Relaxed surfaces of ScCu2Ni3 (P63mc)

Miller indices refer to the conventional cell with roughly a = 4.7 Å, c = 7.7 Å. A slab's termination, or an adsorbate's site, needn't be the most stable one. Unless it was free, the lattice is the bulk crystal's, which may come from another functional.

A (0001) slab (8 Cu, 12 Ni and 4 Sc atoms), relaxed in r2SCAN with the first 8 atoms held:
24
Lattice="4.7415 0 0 -2.3708 4.1063 0 0 0 28.7607" pbc="T T F"
Cu 0 0 11.691
Sc 0 2.738 12.258
Ni 1.211 0.699 13.633
Ni 3.53 0.699 13.633
Ni 2.371 2.708 13.633
Cu 0 2.738 15.127
Cu 0 0 15.53
Sc 2.371 1.369 16.097
Cu 0 0 7.746
Cu 0 2.738 7.756
Sc 2.371 1.369 8.471
Ni 0 1.374 9.778
Ni -1.181 3.419 9.778
Ni 1.181 3.419 9.778
Cu 2.371 1.369 11.273
Ni 0 1.4 17.468
Ni -1.158 3.406 17.468
Ni 1.158 3.406 17.468
Cu 2.371 1.369 18.981
Cu 0 0 19.359
Sc 0 2.738 19.962
Ni 1.2 0.693 21.26
Ni 3.542 0.693 21.26
Ni 2.371 2.721 21.26

A (0001) slab (16 Cu, 24 Ni and 8 Sc atoms), relaxed in r2SCAN with the first 22 atoms held:
48
Lattice="4.7415 0 0 0 8.2126 0 0 0 30.2547" pbc="T T F"
Cu 0 0 11.691
Cu 2.371 4.106 11.691
Sc 0 2.738 12.258
Sc 2.371 6.844 12.258
Ni 1.211 0.699 13.633
Ni 3.53 0.699 13.633
Ni 2.371 2.708 13.633
Ni 1.16 4.806 13.633
Ni 3.582 4.806 13.633
Ni 0 6.814 13.633
Cu 0 2.738 15.127
Cu 2.371 6.844 15.127
Cu 0 0 15.53
Cu 2.371 4.106 15.53
Sc 2.371 1.369 16.097
Sc 0 5.475 16.097
Ni 0 1.399 17.472
Ni 1.16 3.407 17.472
Ni 3.582 3.407 17.472
Ni 2.371 5.505 17.472
Ni 1.211 7.513 17.472
Ni 3.53 7.513 17.472
Cu 2.371 4.267 7.798
Cu 2.371 6.843 7.773
Cu 0 8.065 7.767
Sc 2.371 1.398 8.503
Sc 0 5.452 8.52
Ni 0 1.389 9.75
Ni 1.177 3.414 9.763
Ni 3.565 3.414 9.763
Ni 2.371 5.497 9.833
Ni 1.193 7.548 9.794
Ni 3.549 7.548 9.794
Cu 2.371 1.36 11.299
Cu 0 5.488 11.305
Cu 2.371 1.363 18.975
Cu 0 5.496 18.984
Cu 2.371 4.111 19.392
Cu 0 8.21 19.377
Sc 0 2.747 19.817
Sc 2.371 6.853 19.979
Ni 1.186 0.762 21.289
Ni 3.556 0.762 21.289
Ni 1.152 4.773 21.309
Ni 3.589 4.773 21.309
Ni 0 6.839 21.277
Ni 2.371 2.754 21.407
Cu 0 2.756 22.319

A (10-10) slab (12 Cu, 18 Ni and 6 Sc atoms), relaxed in r2SCAN:
36
Lattice="4.7415 0 0 0 7.6773 0 0 0 25.9096" pbc="T T F"
Ni 2.371 5.787 7.446
Sc 0 4.345 7.579
Cu 0 7.215 7.808
Ni 1.124 1.855 8.213
Ni 3.618 1.855 8.213
Cu 2.371 3.786 8.744
Cu 2.371 7.64 8.83
Ni 1.167 5.709 9.525
Ni 3.574 5.709 9.525
Ni 2.371 1.947 10.238
Cu 0 3.39 10.209
Sc 0 0.541 10.298
Ni 0 5.754 11.543
Sc 2.371 4.37 11.571
Cu 2.371 7.237 11.6
Ni 1.216 1.9 12.265
Ni 3.525 1.9 12.265
Cu 0 3.799 12.928
Cu 0 7.637 12.982
Ni 1.216 5.738 13.645
Ni 3.525 5.738 13.645
Sc 2.371 0.531 14.338
Cu 2.371 3.398 14.309
Ni 0 1.916 14.367
Sc 0 4.379 15.612
Ni 2.371 5.785 15.672
Cu 0 7.229 15.7
Ni 1.167 1.87 16.385
Ni 3.574 1.87 16.385
Cu 2.371 3.801 17.08
Cu 2.371 7.625 17.166
Ni 1.124 5.694 17.697
Ni 3.618 5.694 17.697
Cu 0 3.377 18.102
Sc 0 0.507 18.331
Ni 2.371 1.949 18.463

A (10-11) slab (12 Cu, 18 Ni and 6 Sc atoms), relaxed in r2SCAN with the first 12 atoms held:
36
Lattice="4.7415 0 0 2.3708 8.7065 0 0 0 25.1592" pbc="T T F"
Cu 4.742 0.408 11.071
Ni 1.16 2.791 11.586
Ni 3.582 2.791 11.586
Cu 2.371 4.793 11.864
Ni 3.582 6.836 12.164
Ni 5.901 6.836 12.164
Sc 2.371 0.617 12.735
Sc 4.742 4.648 13.339
Ni 4.742 1.844 13.357
Cu 2.371 8.178 13.675
Ni 2.371 5.846 14.013
Cu 2.371 3.147 14.088
Cu 2.371 2.322 7.815
Ni 3.558 4.604 7.986
Ni 5.926 4.604 7.986
Cu 4.742 6.681 8.195
Ni 1.152 0.09 8.543
Ni 3.589 0.09 8.543
Sc 4.742 2.556 9.204
Sc 2.371 6.536 9.684
Ni 2.371 3.794 9.765
Cu 2.371 1.379 10.099
Ni 4.742 7.763 10.339
Cu 4.742 5.102 10.471
Cu 4.742 7.181 14.69
Ni 1.224 0.833 15.215
Ni 3.517 0.833 15.215
Cu 4.742 2.876 15.443
Ni 3.559 4.945 15.8
Ni 5.924 4.945 15.8
Sc 2.371 7.374 16.333
Sc 2.371 2.781 16.893
Ni 4.742 8.672 17.056
Cu 4.742 1.298 17.341
Cu 4.742 6.318 17.319
Ni 4.742 3.841 17.596

A (10-12) slab (16 Cu, 24 Ni and 8 Sc atoms), relaxed in r2SCAN with the first 18 atoms held:
48
Lattice="4.7415 0 0 0 11.2422 0 0 0 25.8903" pbc="T T F"
Sc 0 6.221 10.962
Ni 2.371 2.517 11.053
Cu 2.371 4.834 11.483
Cu 0 10.455 11.483
Ni 2.371 7.182 11.947
Cu 0 3.559 12.124
Ni 1.211 1.05 12.424
Ni 3.53 1.05 12.424
Sc 2.371 9.842 12.832
Cu 0 8.18 13.058
Ni 1.16 5.649 13.379
Ni 3.582 5.649 13.379
Sc 2.371 3.221 13.767
Ni 0 10.76 13.857
Cu 0 1.834 14.287
Cu 2.371 7.455 14.287
Ni 0 4.182 14.751
Cu 2.371 0.559 14.928
Cu 0 2.841 7.842
Ni 1.177 0.51 7.957
Ni 3.564 0.51 7.957
Ni 0 5.505 8.309
Sc 2.371 9.289 8.286
Cu 2.371 2.413 8.529
Cu 0 7.759 8.657
Ni 0 10.144 9.105
Cu 2.371 6.517 9.421
Ni 1.165 4.092 9.649
Ni 3.577 4.092 9.649
Sc 0 1.577 10.092
Cu 2.371 11.203 10.287
Ni 1.202 8.637 10.546
Ni 3.54 8.637 10.546
Ni 1.171 9.337 15.291
Ni 3.57 9.337 15.291
Sc 0 6.804 15.556
Cu 2.371 5.209 15.78
Ni 1.219 2.651 16.176
Ni 3.522 2.651 16.176
Sc 0 0.225 16.572
Ni 2.371 7.767 16.672
Cu 0 4.453 17.109
Cu 2.371 10.028 17.277
Ni 2.371 1.1 17.447
Cu 0 8.614 17.435
Ni 1.174 6.282 17.925
Ni 3.568 6.282 17.925
Sc 2.371 3.9 18.18

A (10-13) slab (20 Cu, 30 Ni and 10 Sc atoms), relaxed in r2SCAN with the first 19 atoms held:
60
Lattice="4.7415 0 0 2.3708 14.5153 0 0 0 25.543" pbc="T T F"
Cu 2.371 11.662 10.874
Ni 2.371 0.736 11.4
Cu 4.742 4.037 11.577
Ni 2.371 7.362 11.794
Sc 4.742 11.013 12.421
Ni 3.53 13.471 12.51
Ni 5.953 13.471 12.51
Cu 4.742 1.501 12.684
Cu 2.371 9.552 12.663
Sc 2.371 3.175 12.783
Ni 1.211 5.657 12.856
Ni 3.53 5.657 12.856
Cu 4.742 8.177 13.046
Ni 2.371 11.766 13.572
Cu 2.371 0.552 13.749
Ni 4.742 3.877 13.966
Sc 2.371 7.529 14.593
Ni 3.582 9.986 14.682
Ni 5.901 9.986 14.682
Ni 2.371 14.334 7.593
Sc 2.371 3.509 8.22
Cu 4.742 1.966 8.295
Ni 1.173 5.989 8.33
Ni 3.568 5.989 8.33
Sc 2.371 10.256 8.499
Cu 4.742 8.333 8.649
Ni 3.546 12.652 8.558
Ni 5.937 12.652 8.558
Cu 2.371 0.554 8.786
Ni 4.742 4.204 9.189
Cu 2.371 7.668 9.332
Ni 4.742 10.816 9.443
Sc 2.371 14.469 10.235
Ni 1.204 2.436 10.311
Ni 3.538 2.436 10.311
Cu 2.371 5.017 10.544
Cu 4.742 12.981 10.522
Sc 4.742 6.629 10.662
Ni 3.575 9.206 10.687
Ni 5.908 9.206 10.687
Cu 4.742 6.062 14.85
Cu 4.742 12.53 14.825
Sc 2.371 14.15 14.873
Ni 1.164 2.185 15.068
Ni 3.577 2.185 15.068
Cu 2.371 4.675 15.221
Ni 4.742 8.299 15.802
Cu 2.371 11.528 16.001
Ni 2.371 0.414 16.156
Sc 4.742 4.05 16.728
Ni 1.231 6.526 16.843
Ni 3.51 6.526 16.843
Cu 2.371 8.928 16.872
Cu 4.742 1.089 17.047
Sc 4.742 10.758 16.988
Cu 2.371 2.549 17.116
Ni 3.544 13.236 17.091
Ni 5.939 13.236 17.091
Ni 2.371 4.75 17.819
Cu 4.742 8.191 18.076

A (11-22) slab (24 Cu, 36 Ni and 12 Sc atoms), relaxed in r2SCAN with the first 24 atoms held:
72
Lattice="8.2126 0 0 0 9.0235 0 0 0 26.2175" pbc="T T F"
Cu 2.738 0.394 11.484
Cu 1.369 4.905 11.484
Cu 0 0.736 11.696
Ni 3.407 2.998 11.73
Ni 7.513 3.025 11.686
Cu 4.106 5.248 11.696
Ni 0.699 7.51 11.73
Ni 4.806 7.537 11.686
Sc 5.475 1.218 11.994
Sc 6.844 5.73 11.994
Ni 1.399 2.388 12.716
Ni 2.708 6.9 12.716
Cu 5.475 3.66 13.501
Cu 6.844 8.171 13.501
Ni 3.407 1.779 13.703
Ni 7.513 1.752 13.747
Cu 0 4.002 13.713
Ni 0.699 6.291 13.703
Ni 4.806 6.264 13.747
Cu 4.106 8.514 13.713
Sc 2.738 4.484 14.011
Sc 1.369 8.996 14.011
Ni 5.505 1.143 14.733
Ni 6.814 5.654 14.733
Cu 8.135 3.181 7.642
Cu 4.184 7.693 7.642
Ni 0.655 0.991 7.746
Ni 4.999 1.031 7.73
Cu 2.608 2.868 7.738
Ni 3.451 5.503 7.746
Ni 7.32 5.543 7.73
Cu 1.498 7.379 7.738
Sc 5.418 3.767 8.074
Sc 6.901 8.279 8.074
Ni 2.77 0.395 8.498
Ni 1.336 4.907 8.498
Cu 6.821 1.705 9.465
Cu 5.498 6.217 9.465
Cu 4.064 1.987 9.675
Ni 3.317 4.279 9.679
Ni 7.516 4.268 9.701
Cu 0.042 6.499 9.675
Ni 0.789 8.791 9.679
Ni 4.803 8.78 9.701
Sc 1.314 2.451 10.009
Sc 2.792 6.963 10.009
Ni 5.485 3.638 10.698
Ni 6.834 8.15 10.698
Cu 1.381 2.413 15.497
Cu 2.726 6.925 15.497
Cu 4.101 2.766 15.718
Cu 0.005 7.278 15.718
Ni 3.369 0.529 15.76
Ni 7.532 0.553 15.752
Ni 0.737 5.04 15.76
Ni 4.787 5.065 15.752
Sc 6.855 3.234 16.005
Sc 5.464 7.746 16.005
Ni 2.728 4.439 16.829
Ni 1.379 8.951 16.829
Cu 5.523 1.157 17.456
Cu 6.796 5.669 17.456
Ni 4.838 3.709 17.726
Ni 0.655 3.776 17.667
Ni 7.481 8.221 17.726
Ni 3.451 8.288 17.667
Cu 8.118 1.506 17.86
Sc 2.717 1.982 17.932
Cu 4.201 6.018 17.86
Sc 1.389 6.493 17.932
Ni 6.845 3.307 18.598
Ni 5.474 7.819 18.598

A (11-20) slab (20 Cu, 30 Ni and 10 Sc atoms), relaxed in r2SCAN with the first 24 atoms held:
60
Lattice="7.6773 0 0 0 8.2126 0 0 0 25.5942" pbc="T T F"
Sc 0.522 1.369 11.032
Cu 3.391 1.369 11.032
Ni 5.736 2.708 11.032
Cu 3.793 4.106 11.032
Cu 7.632 4.106 11.032
Ni 1.897 5.505 11.032
Sc 4.36 6.844 11.032
Cu 7.23 6.844 11.032
Ni 5.736 0.699 12.192
Ni 1.897 3.407 12.243
Ni 5.736 4.806 12.243
Ni 1.897 7.513 12.192
Cu 3.793 0 13.403
Cu 7.632 0 13.403
Ni 1.897 1.399 13.403
Sc 4.36 2.738 13.403
Cu 7.23 2.738 13.403
Sc 0.522 5.475 13.403
Cu 3.391 5.475 13.403
Ni 5.736 6.814 13.403
Ni 5.736 0.699 14.614
Ni 1.897 3.407 14.562
Ni 5.736 4.806 14.562
Ni 1.897 7.513 14.614
Ni 5.784 1.013 7.594
Ni 1.976 3.655 7.617
Ni 5.815 4.557 7.617
Ni 1.946 7.2 7.594
Cu 3.831 0.032 8.574
Ni 1.862 1.411 8.585
Ni 5.701 6.801 8.585
Cu 7.669 8.181 8.574
Cu 7.291 2.734 8.691
Sc 4.338 2.757 8.702
Sc 0.5 5.456 8.702
Cu 3.452 5.478 8.691
Ni 1.888 3.364 9.845
Ni 5.727 4.849 9.845
Ni 5.787 0.662 9.868
Ni 1.949 7.551 9.868
Sc 0.532 1.34 15.709
Cu 3.379 1.382 15.744
Cu 3.789 4.115 15.746
Cu 7.627 4.098 15.746
Cu 7.218 6.83 15.744
Sc 4.37 6.872 15.709
Ni 5.711 2.697 15.76
Ni 1.873 5.515 15.76
Ni 5.652 0.721 16.997
Ni 1.813 7.492 16.997
Ni 1.914 3.498 17.094
Ni 5.753 4.715 17.094
Cu 7.271 2.676 17.792
Cu 3.432 5.536 17.792
Ni 1.852 1.415 17.975
Sc 4.334 2.722 18.016
Sc 0.495 5.49 18.016
Ni 5.69 6.797 17.975
Cu 7.561 0.1 18.152
Cu 3.723 8.113 18.152

A (20-21) slab (24 Cu, 36 Ni and 12 Sc atoms), relaxed in r2SCAN with the first 26 atoms held:
72
Lattice="4.7415 0 0 2.3708 15.8943 0 0 0 26.3661" pbc="T T F"
Cu 4.742 6.277 10.982
Cu 2.371 2.604 11.417
Sc 2.371 14.984 11.894
Ni 3.582 8.369 12.235
Ni 5.901 8.369 12.235
Sc 4.742 10.922 12.225
Ni 2.371 0.41 12.278
Cu 2.371 6.312 12.409
Cu 4.742 1.861 12.635
Ni 1.16 4.299 12.594
Ni 3.582 4.299 12.594
Ni 2.371 12.258 12.551
Cu 4.742 13.694 12.966
Cu 2.371 10.02 13.4
Sc 4.742 6.506 13.877
Sc 2.371 2.444 14.208
Ni 3.582 15.786 14.218
Ni 5.901 15.786 14.218
Ni 2.371 7.827 14.261
Cu 2.371 13.729 14.392
Ni 4.742 3.781 14.535
Cu 4.742 9.278 14.619
Ni 3.582 11.716 14.578
Ni 5.901 11.716 14.578
Cu 2.371 5.216 14.949
Cu 4.742 1.543 15.384
Cu 4.742 3.514 7.585
Sc 2.371 0.138 8.038
Ni 4.742 1.354 8.305
Sc 2.371 12.043 8.341
Cu 4.742 7.325 8.446
Ni 3.509 9.397 8.353
Ni 5.974 9.397 8.353
Ni 4.742 13.437 8.6
Cu 2.371 2.95 8.736
Ni 1.194 5.277 8.653
Ni 3.548 5.277 8.653
Cu 2.371 14.769 9.098
Cu 4.742 11.118 9.356
Sc 2.371 7.544 9.906
Ni 1.165 0.943 10.246
Ni 3.576 0.943 10.246
Sc 4.742 3.489 10.258
Ni 4.742 8.919 10.293
Cu 4.742 14.786 10.482
Ni 2.371 4.841 10.575
Cu 2.371 10.349 10.623
Ni 3.532 12.772 10.578
Ni 5.951 12.772 10.578
Sc 4.742 13.924 15.868
Sc 2.371 9.945 16.148
Ni 1.196 7.338 16.226
Ni 3.546 7.338 16.226
Ni 2.371 15.244 16.225
Cu 4.742 5.254 16.35
Ni 4.742 11.249 16.542
Cu 2.371 0.793 16.649
Ni 1.221 3.192 16.573
Ni 3.52 3.192 16.573
Cu 2.371 12.712 17.237
Cu 4.742 8.94 17.534
Sc 2.371 5.449 17.802
Sc 4.742 1.389 18.133
Ni 3.564 14.854 18.122
Ni 5.919 14.854 18.122
Ni 4.742 6.675 18.263
Cu 2.371 8.359 18.254
Cu 4.742 12.781 18.378
Ni 3.507 10.706 18.458
Ni 5.976 10.706 18.458
Ni 2.371 2.961 18.584
Cu 4.742 4.117 18.563
